Relaxed point defects in NaInGeSe4 (P1)

Each is one defect in a periodic cell, named by the atoms that it adds and removes. Nearby atoms may have rearranged, and its site needn't be the most stable one. Unless it was free, the lattice is the bulk crystal's, which may come from another functional.

One Se vacancy (Ge9In9Na9Se35, charge +2), relaxed in r2SCAN+rVV10:
62
Lattice="11.1883 6.4964 0.1856 -11.2127 6.6298 -0.0171 -5.4898 3.4822 12.3752" pbc="T T T"
In -2.548 5.791 0.079
In -9.812 5.859 0.097
Se 0.066 5.882 0.478
Se 7.67 5.896 0.635
Se -7.243 6.103 0.632
Na -2.116 10.16 1.323
Na 1.416 3.488 1.483
Na 4.917 9.984 1.544
Se 4.113 4.468 2.144
Se -3.574 4.623 2.12
Se 0.44 11.22 2.415
Ge 0.176 6.549 2.772
Ge 7.679 6.525 2.922
Ge -7.258 6.658 2.941
Se -1.599 1.486 2.995
Se 2.142 7.906 2.977
Se -1.677 8.023 3.266
Se -5.367 8.041 3.42
Ge 3.894 6.334 3.542
Ge -3.522 6.498 3.533
Se 5.755 7.893 3.452
Se -9.095 8.104 3.518
Ge -11.027 6.611 3.601
Se 0.126 4.668 4.149
Se -7.374 4.66 4.238
Se -3.46 11.247 4.253
Se 3.848 5.467 5.716
Se -3.192 5.67 5.725
In -5.597 5.038 6.023
Se 0.167 12.374 6.005
In 1.319 5.896 6.176
Se 0.487 8.302 6.349
In -2.418 12.463 6.341
Se 7.751 8.165 6.61
Na -2.28 8.259 7.082
Na 5.051 7.591 7.291
Na -10.104 8.242 7.318
Se -6.346 4.444 8.379
Se -10.141 11.067 8.362
Se -2.634 10.967 8.499
In 0.923 8.549 8.848
Se -6.22 11.155 8.998
Se -2.426 4.465 9.068
In -2.959 15.016 9.084
Se 1.286 11.12 9.186
Se -4.104 7.624 9.309
Se 3.257 7.652 9.535
In -6.344 8.671 9.488
Se -11.797 7.713 9.6
Ge -8.361 11.975 9.646
Ge -4.506 5.301 9.663
Ge -0.846 11.859 9.81
Se -0.854 7.612 10.437
Se -8.457 7.729 10.405
Se -4.723 14.247 10.777
Na -11.669 11.507 11.105
Na -7.989 4.965 11.169
Na -4.209 11.463 11.176
Se -5.175 5.045 11.929
Se -8.915 11.649 11.949
Se -1.471 11.426 12.062
In -0.372 9.097 12.432

One Se vacancy (Ge9In9Na9Se35, charge -2), relaxed in r2SCAN+rVV10:
62
Lattice="11.1883 6.4964 0.1856 -11.2127 6.6298 -0.0171 -5.4898 3.4822 12.3752" pbc="T T T"
In -2.277 5.666 0.076
In 5.058 5.743 0.14
In 1.254 12.181 0.189
Se 0.316 5.668 0.599
Se 7.62 5.825 0.642
Se -7.491 6.285 0.61
Na -6.195 3.906 1.519
Na 1.372 3.039 1.845
Na -2.703 9.958 1.764
Se -3.352 4.541 2.135
Se 0.031 11.03 2.114
Se 4.015 4.579 2.216
Se -1.588 1.41 2.946
Ge 0.312 6.439 2.85
Ge 7.684 6.576 2.912
Se -5.076 8.083 2.887
Ge -7.591 7.226 2.961
Se 2.139 7.975 3.092
Ge -10.75 6.554 3.28
Se 5.762 8.008 3.34
Se -1.534 7.843 3.365
Ge -3.522 6.471 3.494
Ge 3.935 6.475 3.618
Se -7.447 4.994 4.053
Se 0.311 4.567 4.276
Se -3.68 11.339 4.315
Se -3.588 5.681 5.708
Se 0.215 12.158 5.736
Se 3.998 5.738 5.845
In -6.158 5.917 6.084
In -2.265 12.502 6.214
In 1.435 5.83 6.305
Se -7.142 8.298 6.338
Se 0.352 8.139 6.511
Se 7.885 8.201 6.504
Na -9.779 7.648 7.26
Na -2.373 7.826 7.345
Na 5.204 7.901 7.509
Se -6.327 4.474 8.322
Se -9.987 10.963 8.439
Se -2.56 11.002 8.436
In -6.584 8.59 8.803
In -13.983 8.651 8.765
In 0.884 8.503 8.974
Se -2.432 4.605 9.066
Se -6.117 11.149 9.12
Se 1.298 11.08 9.214
Se -11.649 7.761 9.44
Se -4.259 7.713 9.517
Se 3.233 7.646 9.639
Ge -4.573 5.37 9.67
Ge -8.239 11.931 9.741
Ge -0.827 11.925 9.761
Se -8.305 7.658 10.463
Se -4.549 14.155 10.523
Se -0.897 7.618 10.594
Na -11.611 11.421 11.114
Na -4.143 11.344 11.222
Na 3.229 11.364 11.302
Se -5.239 4.948 11.915
Se -8.824 11.504 12.008
Se -1.39 11.613 12.067

One Se vacancy (Ge9In9Na9Se35, charge -1, atomic moments summing to 0.7 μB), relaxed in r2SCAN+rVV10:
62
Lattice="11.1883 6.4964 0.1856 -11.2127 6.6298 -0.0171 -5.4898 3.4822 12.3752" pbc="T T T"
In 5.069 5.732 0.137
Se 0.266 5.758 0.596
Se 7.637 5.89 0.636
Se -7.404 6.135 0.561
Na -6.166 3.706 1.397
Na -2.551 10.054 1.676
Na 1.365 3.244 1.776
Se -3.409 4.563 2.096
Se 4.035 4.578 2.22
Se 0.168 11.156 2.204
Ge 0.231 6.493 2.858
Ge 7.69 6.591 2.916
Ge -7.561 6.855 2.909
Se -1.586 1.488 2.968
Se -5.281 8.019 2.986
Se 2.102 7.984 3.108
Ge -10.796 6.666 3.347
Se -1.655 7.888 3.363
Se 5.761 7.997 3.389
Ge -3.607 6.44 3.511
Ge 3.904 6.47 3.621
Se -7.337 4.755 4.097
Se 0.24 4.609 4.265
Se -3.593 11.33 4.286
Se -3.576 5.609 5.706
Se 3.964 5.7 5.833
Se 0.271 12.269 5.763
In -6.136 5.84 6.139
In -2.255 12.518 6.231
In 1.404 5.838 6.3
Se -7.142 8.206 6.328
Se 0.341 8.157 6.494
Se 7.875 8.2 6.515
Na -2.36 7.737 7.329
Na -9.758 7.709 7.381
Na 5.184 7.856 7.5
Se -6.292 4.433 8.383
Se -10.012 10.979 8.447
Se -2.533 11.009 8.415
In -6.58 8.586 8.785
In -14.001 8.658 8.776
In 0.871 8.527 8.955
Se -2.407 4.61 9.079
Se -6.145 11.154 9.075
Se 1.301 11.102 9.21
Se -4.248 7.734 9.505
Se -11.682 7.773 9.493
Se 3.217 7.663 9.626
Ge -4.536 5.393 9.681
Ge -8.255 11.95 9.723
Ge -0.824 11.932 9.772
Se -8.306 7.661 10.448
Se -4.586 14.171 10.532
Se -0.889 7.622 10.59
Na -7.883 4.879 11.065
Na -11.598 11.456 11.14
Na -4.164 11.349 11.169
Se -5.158 4.99 11.95
Se -8.811 11.549 12.008
Se -1.428 11.575 12.06
In -7.805 9.177 12.423
In -4.203 15.699 12.526

One Ge vacancy (Ge8In9Na9Se36, charge -4), relaxed in r2SCAN+rVV10:
62
Lattice="11.1883 6.4964 0.1856 -11.2127 6.6298 -0.0171 -5.4898 3.4822 12.3752" pbc="T T T"
In -2.308 5.773 0.137
In -9.696 5.898 0.064
Se 0.298 5.68 0.547
Se 7.685 5.81 0.577
Se -7.511 6.941 0.611
Na 2.004 2.654 1.562
Na -2.875 9.92 1.898
Se 4.052 4.706 2.049
Se 0.081 11.16 2.059
Se -3.371 4.661 2.207
Na -6.465 5.448 2.63
Ge 0.36 6.447 2.788
Ge 7.518 6.599 2.838
Se 2.133 8.041 2.964
Se -1.74 1.372 3.085
Se -5.044 8.046 3.111
Se 5.7 8.136 3.058
Se -1.408 7.914 3.362
Ge 3.936 6.582 3.474
Ge -3.389 6.581 3.622
Ge -0.049 12.854 3.7
Se -9.535 7.81 3.932
Se 0.512 4.534 4.123
Se -4.036 11.378 4.222
Se 3.683 10.772 5.164
Se -0.441 11.529 5.617
Se 4.024 5.901 5.724
Se -3.33 5.681 5.816
In -5.919 5.809 6.205
In 1.466 5.792 6.208
In -2.748 12.419 6.291
Na -9.281 6.396 6.418
Se -6.918 8.194 6.446
Se 0.299 8.055 6.468
Se 7.542 8.148 6.566
Na 4.662 8.593 6.725
Na -2.342 7.794 7.601
Se -9.819 10.962 8.368
Se -6.281 4.553 8.537
Se -2.666 10.86 8.479
Se -11.663 7.674 8.828
In -14.111 8.616 8.782
In -6.62 8.539 8.926
In 1.047 8.465 8.864
Se -2.505 4.566 9.119
Se 1.333 11.065 9.067
Se -6.028 11.103 9.193
Se 3.444 7.7 9.435
Ge -0.822 11.917 9.557
Se -4.262 7.734 9.734
Ge -8.125 12.002 9.681
Ge -4.582 5.4 9.9
Se -0.723 7.567 10.495
Se -8.476 7.792 10.536
Se -4.439 14.16 10.766
Na -11.45 11.239 10.865
Na -8.057 5.001 11.086
Na -4.031 11.341 11.323
Se -1.193 11.722 11.903
Se -8.77 11.646 11.961
Se -5.39 4.994 12.083
In -0.352 9.295 12.343

One Ge vacancy (Ge8In9Na9Se36, charge -3, atomic moments summing to 0.6 μB), loosely relaxed in r2SCAN+rVV10:
62
Lattice="11.1883 6.4964 0.1856 -11.2127 6.6298 -0.0171 -5.4898 3.4822 12.3752" pbc="T T T"
In -2.233 5.72 0.102
In 1.271 12.323 0.17
Se 0.373 5.784 0.55
Se 7.622 5.791 0.584
Se -7.708 6.621 0.927
Na 1.466 3.192 1.758
Na -3.167 9.835 1.915
Se -0.183 11.04 1.901
Se 4.012 4.741 2.105
Se -3.13 4.575 2.239
Na -6.123 4.933 2.509
Ge 0.38 6.552 2.802
Ge 7.539 6.592 2.831
Se -1.677 1.366 3.016
Se -5.098 7.785 3.064
Se 2.164 8.106 3.058
Se 5.752 8.143 3.132
Se -9.255 7.442 3.327
Se -1.429 7.979 3.331
Ge 3.951 6.611 3.544
Ge -0.078 12.745 3.502
Ge -3.297 6.51 3.629
Se 0.392 4.663 4.199
Se -3.986 11.408 4.274
Se 3.843 10.653 5.149
Se -0.353 11.667 5.57
Se -3.227 5.675 5.845
Se 4.025 5.869 5.775
In -5.813 5.786 6.14
Na -9.07 6.174 6.233
In 1.469 5.864 6.278
In -2.68 12.525 6.291
Se -6.939 8.131 6.354
Se 0.318 8.136 6.498
Se 7.653 8.273 6.524
Na 4.758 8.528 6.87
Na -2.312 7.819 7.634
Se -2.626 10.959 8.448
Se -9.974 11.054 8.438
Se -6.202 4.552 8.502
In -6.689 8.5 8.844
In -14.037 8.709 8.759
Se -11.618 7.754 8.895
In 1.002 8.5 8.92
Se -6.129 11.078 9.103
Se 1.326 11.104 9.076
Se -2.418 4.622 9.298
Se 3.379 7.694 9.516
Ge -0.805 12 9.59
Se -4.311 7.794 9.695
Ge -8.197 11.987 9.694
Ge -4.556 5.455 9.887
Se -8.444 7.722 10.544
Se -0.798 7.656 10.557
Se -4.485 14.188 10.605
Na -4.063 11.379 11.155
Na 3.185 11.416 11.237
Na -11.578 11.441 11.292
Se -1.259 11.802 11.926
Se -8.764 11.569 11.983
Se -5.349 5.051 12.081
In -0.432 9.39 12.399

One In vacancy (Ge9In8Na9Se36, charge -3), relaxed in r2SCAN+rVV10:
62
Lattice="11.1883 6.4964 0.1856 -11.2127 6.6298 -0.0171 -5.4898 3.4822 12.3752" pbc="T T T"
In 5.062 5.642 0.211
In 1.428 12.065 0.188
Se -7.166 5.762 0.465
Se 0.001 5.824 0.456
Na -1.762 10.238 0.6
Se 7.623 6.023 0.826
Na 1.313 3.454 1.374
Na 5.067 9.708 2.015
Se -3.529 4.657 2.057
Se 3.875 4.633 2.234
Se 0.445 11.197 2.445
Ge -7.222 6.566 2.703
Ge 0.062 6.602 2.715
Se -1.333 1.502 2.912
Se 1.868 8.067 2.899
Se -5.396 8.073 2.971
Ge 7.964 6.526 3.141
Se -1.814 8.05 3.098
Se -8.983 8.08 3.227
Ge 3.977 6.808 3.391
Ge -3.636 6.543 3.468
Ge -10.854 6.607 3.575
Se -7.285 4.704 4.142
Se 0.071 4.734 4.133
Se 6.396 7.913 4.306
Se -3.042 11.194 4.343
Se -3.595 5.713 5.67
Se 3.848 6.171 5.708
In 1.344 6.042 6.047
Se 0.384 12.498 6.016
In -6.148 5.902 6.197
Se 7.93 8.21 6.266
Se -7.256 8.193 6.439
Se 0.025 8.22 6.44
In -2.201 12.499 6.553
Na -9.995 8.105 7.691
Na -2.294 7.299 7.785
Se -10.107 11.108 8.213
Se -6.428 4.49 8.406
Se -2.519 10.667 8.442
Na 6.15 8.269 8.517
In 0.835 8.597 8.828
Se -2.623 4.351 8.867
In -6.683 8.534 8.889
Se -12.498 7.609 9.051
Se -6.233 11.102 9.072
Se 1.254 11.136 9.239
Se 3.2 7.677 9.38
Ge -8.352 11.983 9.549
Ge -4.536 5.277 9.67
Se -4.389 7.664 9.678
Ge -0.929 11.9 9.753
Se -8.602 7.699 10.426
Se -0.77 7.57 10.589
Na -11.774 11.247 10.782
Na -7.904 4.928 11.11
Na -4.067 11.173 11.11
Se -5.005 13.785 11.099
Se -9.054 11.661 11.833
Se -5.096 4.81 11.944
Se -1.359 11.531 12.094
In -8.062 9.315 12.33

One interstitial Se atom (Ge9In9Na9Se37, charge -2), loosely relaxed in r2SCAN+rVV10:
64
Lattice="11.1883 6.4964 0.1856 -11.2127 6.6298 -0.0171 -5.4898 3.4822 12.3752" pbc="T T T"
In 4.97 5.818 0.158
In 1.453 12.198 0.178
In -2.191 5.749 0.323
Se -7.292 6.073 0.513
Se 0.407 5.933 0.604
Se 7.538 5.744 0.652
Na -5.776 3.823 1.297
Na 1.334 3.346 1.465
Na -2.68 9.941 1.781
Se 0.126 11.01 2.078
Se 3.979 4.679 2.267
Se -3.062 4.542 2.419
Ge 7.535 6.508 2.927
Ge 0.483 6.616 2.91
Se -1.667 1.29 2.963
Ge -7.162 6.857 3.088
Se -4.711 8.054 3.138
Se 2.282 8.143 3.214
Se -9.574 7.961 3.411
Se -1.369 7.975 3.425
Se 5.787 8.058 3.389
Ge -0.005 12.798 3.594
Ge 3.961 6.555 3.704
Ge -3.167 6.455 3.768
Se -7.04 4.542 4.089
Se 0.52 4.677 4.249
Se -3.828 11.26 4.329
Se -6.487 8.139 5.66
Se -0.025 11.934 5.774
Se 4.043 5.798 5.933
In -5.754 5.646 6.015
Se -3.131 5.625 5.958
Na -11.115 8.44 6.108
In -2.518 12.365 6.292
In 1.462 5.908 6.378
Se 7.996 8.208 6.546
Se 0.296 8.162 6.598
Se -8.403 7.623 7.049
Na 5.201 8.046 7.487
Na -2.447 7.986 7.58
Se -6.319 4.382 8.278
Se -2.607 10.949 8.522
Se -10.154 11.079 8.521
In -13.921 8.625 8.858
Se -2.457 4.596 9.149
In -7.141 8.302 9.113
In 0.862 8.441 9.064
Se -11.524 7.722 9.157
Se -6.342 10.827 9.154
Se 1.324 11.01 9.196
Se -4.625 7.631 9.484
Ge -4.637 5.283 9.689
Se 3.229 7.568 9.678
Ge -0.766 11.931 9.708
Ge -8.33 11.865 9.82
Se -4.578 14.175 10.521
Se -1.044 7.674 10.629
Na -4.158 11.381 11.038
Se -8.546 7.482 11.084
Na -11.675 11.502 11.199
Na 3.238 11.203 11.332
Se -5.225 4.857 11.949
Se -1.378 11.711 12.019
Se -8.891 11.489 12.109

One interstitial Se atom (Ge9In9Na9Se37, charge -1, atomic moments summing to 0.6 μB), loosely relaxed in r2SCAN+rVV10:
64
Lattice="11.1883 6.4964 0.1856 -11.2127 6.6298 -0.0171 -5.4898 3.4822 12.3752" pbc="T T T"
In 4.972 5.83 0.152
In 1.459 12.243 0.205
In -2.209 5.726 0.3
Se 0.38 5.942 0.616
Se -7.278 6.171 0.644
Se 7.546 5.768 0.662
Na -5.768 3.815 1.259
Na 1.383 3.375 1.462
Na -2.658 9.95 1.732
Se 0.166 11.002 2.091
Se 3.995 4.668 2.258
Se -3.083 4.519 2.401
Ge 7.555 6.505 2.931
Ge 0.419 6.606 2.913
Se -1.64 1.301 2.962
Se -4.859 7.969 3.029
Ge -7.182 6.794 3.133
Se 2.243 8.1 3.207
Se -9.469 7.918 3.375
Se -1.432 7.983 3.448
Se 5.793 8.046 3.388
Ge 0.014 12.788 3.596
Ge -3.228 6.434 3.733
Ge 3.958 6.533 3.701
Se -7.045 4.575 4.086
Se 0.481 4.678 4.255
Se -3.798 11.25 4.316
Se -6.578 8.1 5.612
Se -0.006 11.972 5.786
Se -3.166 5.649 5.937
Se 4.039 5.766 5.924
In -5.767 5.644 6.079
Na -11.15 8.47 6.134
In -2.514 12.353 6.306
In 1.466 5.9 6.384
Se 7.977 8.193 6.536
Se 0.333 8.17 6.592
Se -8.446 7.611 7.049
Na 5.197 7.989 7.53
Na -2.384 7.974 7.602
Se -6.313 4.355 8.299
Se -2.601 10.952 8.533
Se -10.154 11.083 8.529
In -13.914 8.635 8.838
In -7.138 8.326 9.089
In 0.881 8.452 9.062
Se -6.335 10.841 9.142
Se -2.445 4.603 9.153
Se -11.519 7.741 9.172
Se 1.326 11.023 9.2
Se -4.626 7.641 9.429
Ge -4.624 5.3 9.683
Se 3.239 7.576 9.711
Ge -0.762 11.944 9.713
Ge -8.325 11.874 9.814
Se -1.032 7.688 10.621
Se -4.525 14.201 10.565
Se -8.527 7.463 11.05
Na -4.156 11.389 11.059
Na -11.66 11.528 11.201
Na 3.265 11.185 11.318
Se -5.201 4.897 11.951
Se -1.379 11.722 12.023
Se -8.886 11.472 12.095

One interstitial Na atom (Ge9In9Na10Se36, charge +1), relaxed in r2SCAN+rVV10:
64
Lattice="11.1883 6.4964 0.1856 -11.2127 6.6298 -0.0171 -5.4898 3.4822 12.3752" pbc="T T T"
In -2.331 5.664 0.102
In 5.104 5.634 0.184
In 1.362 12.205 0.209
Se -7.258 5.896 0.508
Se 0.234 5.957 0.586
Se 7.663 5.815 0.711
Na -2.054 10.018 1.092
Na 1.358 3.468 1.461
Na 5.275 9.991 1.487
Se -3.317 4.57 2.229
Se 3.989 4.622 2.314
Se 0.372 11.103 2.33
Ge -7.266 6.53 2.788
Ge 0.216 6.618 2.866
Se -5.316 7.958 2.914
Se -1.562 1.409 3.037
Ge 7.696 6.487 2.98
Se 2.108 8.096 3.13
Se -9.108 7.989 3.32
Se -1.675 8.043 3.336
Se 5.849 7.953 3.499
Ge -3.504 6.481 3.573
Ge 3.871 6.565 3.651
Ge 0.18 12.982 3.731
Se -7.208 4.63 4.144
Se 0.216 4.697 4.207
Se -3.357 11.196 4.306
Na -5.996 10.062 4.876
Se -3.497 5.764 5.798
Se 3.89 5.847 5.891
Se 0.249 12.202 5.935
In -6.065 5.765 6.218
In 1.284 5.842 6.313
In -2.306 12.41 6.423
Se -7.211 8.049 6.501
Se 0.327 8.189 6.532
Se 7.86 8.097 6.595
Na -9.928 7.948 7.364
Na -2.329 7.86 7.52
Na 5.167 7.899 7.608
Se -6.295 4.352 8.413
Se -10.071 10.931 8.412
Se -2.549 10.891 8.551
In -14.03 8.57 8.861
In -6.597 8.478 8.952
In 0.875 8.483 9.001
Se -2.426 4.524 9.081
Se -6.192 11.064 9.083
Se 1.311 11.054 9.248
Se -4.262 7.647 9.632
Se -11.715 7.692 9.59
Ge -4.537 5.302 9.718
Se 3.195 7.574 9.691
Ge -8.306 11.862 9.716
Ge -0.801 11.844 9.869
Se -8.359 7.571 10.569
Se -0.894 7.561 10.633
Se -4.65 14.15 10.637
Na -11.644 11.403 11.117
Na -4.131 11.362 11.1
Na 3.323 11.28 11.291
Se -5.132 4.913 11.996
Se -8.907 11.46 11.988
Se -1.423 11.465 12.143

One interstitial Ge atom (Ge10In9Na9Se36, charge +4), loosely relaxed in r2SCAN+rVV10:
64
Lattice="11.1883 6.4964 0.1856 -11.2127 6.6298 -0.0171 -5.4898 3.4822 12.3752" pbc="T T T"
In 1.423 12.229 0.183
Se 0.218 6.051 0.423
Se -7.209 5.838 0.579
Se 7.584 5.796 0.677
Na -2.114 10.106 1.148
Na 1.318 3.555 1.48
Na 5.319 9.941 1.532
Se 4.048 4.4 2.173
Se -3.304 4.673 2.181
Se 0.42 11.072 2.257
Ge 0.149 6.653 2.714
Ge -7.275 6.616 2.816
Se -1.617 1.311 2.942
Ge 7.645 6.367 2.974
Se 2.159 7.951 3.145
Se -5.377 8.067 3.113
Se -1.649 8.157 3.23
Se -9.181 8.006 3.312
Ge 3.917 6.363 3.36
Ge -3.486 6.61 3.476
Se 5.78 7.836 3.529
Ge 0.158 12.932 3.668
Se 0.07 4.746 4.103
Se -7.346 4.745 4.281
Se -3.637 11.149 4.374
Se -3.259 5.903 5.727
Se 3.747 5.827 5.806
Se 0.124 12.045 5.831
In -5.715 5.567 6.029
In 1.053 6.13 6.048
In -2.403 12.434 6.322
Se 0.284 8.48 6.413
Se -7.397 8.192 6.522
Se 7.909 8.201 6.505
Ge -7.639 10.442 7.136
Na -2.456 8.299 7.306
Na -10.107 7.517 7.443
Na 5.273 7.76 7.511
Se -9.844 10.929 8.088
Se -6.261 4.848 8.478
Se -2.58 11.054 8.575
In -14.056 8.595 8.793
Se -2.272 4.556 8.943
In 0.823 8.665 8.896
In -6.675 7.636 9.032
Se -6.385 10.939 9.103
Se 1.342 11.166 9.36
Se 3.175 7.716 9.523
Se -4.203 7.851 9.615
Ge -4.246 5.475 9.741
Se -11.793 7.796 9.708
Ge -8.391 12.082 9.796
Ge -0.816 11.94 9.909
Se -0.897 7.562 10.445
Se -4.775 14.333 10.534
Se -8.584 7.581 10.662
Na -4.073 11.622 11.117
Na -11.888 11.492 11.345
Na -7.849 4.92 11.498
Se -4.932 5.013 11.955
Se -9.054 11.571 11.973
Se -1.428 11.46 12.163
In -0.436 9.075 12.428
In -7.848 9.263 12.417

One interstitial Ge atom (Ge10In9Na9Se36, charge +2), relaxed in r2SCAN+rVV10:
64
Lattice="11.1883 6.4964 0.1856 -11.2127 6.6298 -0.0171 -5.4898 3.4822 12.3752" pbc="T T T"
In 1.287 12.279 0.17
Se -7.327 5.982 0.485
Se 0.207 5.951 0.553
Se 7.693 5.844 0.692
Na -2.128 10.017 1.178
Na 1.365 3.46 1.365
Na 5.174 10.059 1.455
Se -3.397 4.624 2.141
Se 4.029 4.629 2.301
Se 0.326 11.155 2.3
Ge -7.35 6.602 2.76
Ge 0.183 6.595 2.832
Se -5.34 8.011 2.835
Ge 7.64 6.536 2.947
Se -1.62 1.429 3.065
Se 2.079 8.08 3.093
Se -9.179 8.053 3.333
Se -1.677 8.054 3.335
Ge -3.509 6.504 3.535
Se 5.809 8.003 3.473
Ge 3.854 6.603 3.629
Ge 0.131 13.006 3.725
Se -7.262 4.717 4.13
Se 0.222 4.67 4.162
Se -3.47 11.204 4.306
Ge -6.027 10.155 4.588
Se -3.502 5.764 5.743
Se 3.915 5.793 5.847
Se 0.172 12.179 5.912
In -6.06 5.845 6.171
In 1.254 5.796 6.292
Se -7.087 8.219 6.407
Se 0.382 8.175 6.479
In -2.358 12.455 6.48
Se 7.808 8.13 6.573
Na -9.854 7.898 7.376
Na -2.316 7.899 7.415
Na 5.136 7.944 7.608
Se -6.35 4.461 8.364
Se -10.035 10.914 8.393
Se -2.594 10.886 8.555
In -14.058 8.607 8.846
In -6.517 8.618 8.908
Se -2.464 4.56 9.017
In 0.846 8.483 8.964
Se -6.161 11.193 9.052
Se 1.256 11.061 9.215
Se -11.744 7.71 9.564
Se -4.216 7.708 9.576
Ge -4.565 5.372 9.66
Se 3.173 7.638 9.679
Ge -8.298 11.926 9.688
Ge -0.844 11.866 9.852
Se -8.342 7.662 10.424
Se -0.904 7.547 10.616
Se -4.676 14.192 10.617
Na -11.632 11.374 11.019
Na -4.161 11.422 11.145
Na 3.262 11.378 11.236
Se -5.195 4.98 11.929
Se -8.908 11.508 11.952
Se -1.434 11.463 12.132
In -7.851 9.183 12.398
In -0.33 9.138 12.48

One interstitial Ge atom (Ge10In9Na9Se36, charge +3, atomic moments summing to 0.7 μB), relaxed in r2SCAN+rVV10:
64
Lattice="11.1883 6.4964 0.1856 -11.2127 6.6298 -0.0171 -5.4898 3.4822 12.3752" pbc="T T T"
In -2.335 5.751 0.088
Se 0.232 6.043 0.463
Se -7.213 5.85 0.554
Se 7.552 5.796 0.676
Na -5.791 3.479 1.204
Na -2.2 10.072 1.155
Na 1.337 3.552 1.546
Se -3.303 4.683 2.23
Se 0.36 11.055 2.2
Se 4.01 4.561 2.281
Ge 0.167 6.721 2.736
Ge -7.267 6.56 2.814
Se -1.608 1.317 2.928
Ge 7.616 6.418 2.959
Se -5.403 8.055 3.109
Se 2.117 8.118 3.055
Se -9.174 7.943 3.347
Se -1.681 8.169 3.266
Ge -3.508 6.612 3.533
Ge 3.887 6.562 3.451
Se 5.825 7.973 3.454
Ge 0.134 12.902 3.635
Se 0.128 4.812 4.122
Se -7.225 4.637 4.179
Se -3.713 11.205 4.366
Se -3.337 5.891 5.775
Se 3.749 6.178 5.843
Se 0.077 11.97 5.773
In -5.843 5.676 6.086
In 1.075 6.167 6.106
In -2.431 12.438 6.304
Se 7.956 8.226 6.496
Se 0.2 8.476 6.479
Se -7.35 7.905 6.578
Ge -7.605 10.439 6.902
Na -10.087 7.43 7.341
Na -2.493 8.214 7.406
Na 5.293 8.075 7.56
Se -9.868 10.923 8.054
Se -6.242 4.74 8.528
Se -2.563 11.045 8.549
In -13.974 8.608 8.778
In 0.832 8.618 8.945
Se -2.253 4.568 8.989
Se -6.4 10.804 9.037
In -6.7 7.685 9.09
Se 1.357 11.13 9.362
Se 3.188 7.638 9.52
Se -11.705 7.779 9.641
Se -4.225 7.795 9.688
Ge -8.368 11.978 9.711
Ge -4.268 5.421 9.766
Ge -0.799 11.93 9.884
Se -0.913 7.587 10.518
Se -4.696 14.299 10.49
Se -8.545 7.477 10.78
Na -4.136 11.53 11.017
Na -11.841 11.516 11.362
Na 3.412 11.292 11.596
Se -9.011 11.521 11.92
Se -4.915 4.984 12
Se -1.484 11.503 12.124
In -0.487 9.129 12.487
In -4.061 15.679 12.531

One interstitial Ge atom (Ge10In9Na9Se36, charge +1, atomic moments summing to 0.6 μB), loosely relaxed in r2SCAN+rVV10:
64
Lattice="11.1883 6.4964 0.1856 -11.2127 6.6298 -0.0171 -5.4898 3.4822 12.3752" pbc="T T T"
In 5.191 5.668 0.154
In 1.315 12.282 0.182
Se -7.305 6.007 0.474
Se 0.21 5.952 0.554
Se 7.708 5.886 0.675
Na -2.15 10.057 1.157
Na 1.29 3.456 1.438
Na 5.122 10.074 1.489
Se -3.413 4.638 2.155
Se 4.01 4.647 2.316
Se 0.331 11.168 2.299
Ge -7.319 6.64 2.764
Ge 0.182 6.636 2.838
Se -5.294 8.04 2.86
Se -1.462 1.515 3.039
Ge 7.684 6.602 2.991
Se 2.083 8.099 3.108
Se -9.17 8.058 3.333
Se -1.689 8.085 3.318
Ge -3.496 6.532 3.542
Se 5.731 8.043 3.464
Ge 3.849 6.629 3.645
Ge 0.153 13.035 3.721
Se -7.237 4.722 4.106
Se 0.19 4.7 4.166
Se -3.535 11.126 4.338
Ge -6.015 10.145 4.603
Se -3.492 5.778 5.749
Se 3.907 5.802 5.863
Se 0.156 12.153 5.895
In -6.057 5.825 6.16
In 1.262 5.793 6.284
Se -7.124 8.172 6.428
In -2.391 12.391 6.426
Se 0.379 8.17 6.501
Se 7.799 8.085 6.563
Na -2.345 7.96 7.347
Na -9.877 7.853 7.362
Na 5.112 7.967 7.556
Se -6.337 4.433 8.355
Se -10.039 10.895 8.382
Se -2.592 10.884 8.555
In -14.062 8.575 8.829
In -6.529 8.575 8.911
Se -2.451 4.53 9.004
In 0.838 8.464 8.989
Se -6.16 11.15 9.057
Se 1.265 11.044 9.205
Se -4.208 7.681 9.54
Ge -4.549 5.346 9.648
Se -11.745 7.692 9.553
Se 3.178 7.604 9.654
Ge -8.298 11.894 9.677
Ge -0.834 11.847 9.852
Se -8.342 7.645 10.456
Se -4.672 14.192 10.627
Se -0.915 7.568 10.65
Na -11.636 11.393 11.01
Na -4.156 11.41 11.142
Na 3.269 11.359 11.229
Se -5.182 4.976 11.915
Se -8.909 11.499 11.945
Se -1.431 11.464 12.127
In -7.842 9.178 12.421
